Relaxed surfaces of TaRe2C2 (P63/mmc)

Miller indices refer to the conventional cell with roughly a = 2.9 Å, c = 15.5 Å. A slab's termination, or an adsorbate's site, needn't be the most stable one. Unless it was free, the lattice is the bulk crystal's, which may come from another functional.

A (0001) slab with C2Re4 beyond the crystal's formula (10 C, 12 Re and 4 Ta atoms), relaxed in r2SCAN:
26
Lattice="2.8869 0 0 0 5.0003 0 0 0 35.6278" pbc="T T F"
C 1.443 4.284 7.813
Re 0 3.332 8.765
Re 1.443 0.903 8.873
Re 0 1.648 10.965
Re 1.443 4.199 10.964
C 1.443 0.841 12.288
C 0 3.343 12.274
Ta 0 1.67 13.835
Ta 1.443 4.162 13.832
C 1.443 0.829 15.403
C 0 3.333 15.404
Re 0 1.666 16.713
Re 1.443 4.164 16.718
Re 1.443 0.837 18.91
Re 0 3.334 18.915
C 0 1.667 20.224
C 1.443 4.172 20.225
Ta 1.443 0.838 21.796
Ta 0 3.33 21.793
C 1.443 4.159 23.34
C 0 1.658 23.354
Re 1.443 0.801 24.663
Re 0 3.352 24.662
Re 1.443 4.097 26.755
Re 0 1.668 26.863
C 1.443 0.716 27.815

A (0001) slab (4 C, 4 Re and 2 Ta atoms), relaxed in r2SCAN:
10
Lattice="2.8869 0 0 -1.4435 2.5002 0 0 0 28.6099" pbc="T T F"
Re 0 1.667 7.507
C 1.443 0.833 8.781
Ta 0 1.667 10.332
C 1.443 0.833 11.893
Re 0 1.667 13.206
Re 1.443 0.833 15.404
C 0 1.667 16.717
Ta 1.443 0.833 18.278
C 0 1.667 19.829
Re 1.443 0.833 21.103

A (0001) slab with Re2 beyond the crystal's formula (4 C, 6 Re and 2 Ta atoms), relaxed in r2SCAN:
12
Lattice="2.8869 0 0 -1.4435 2.5002 0 0 0 32.9925" pbc="T T F"
Re 0 1.667 7.609
Re 1.443 0.833 9.654
C 0 1.667 10.998
Ta 1.443 0.833 12.507
C 0 1.667 14.088
Re 1.443 0.833 15.398
Re 0 1.667 17.595
C 1.443 0.833 18.904
Ta 0 1.667 20.485
C 1.443 0.833 21.995
Re 0 1.667 23.339
Re 1.443 0.833 25.384
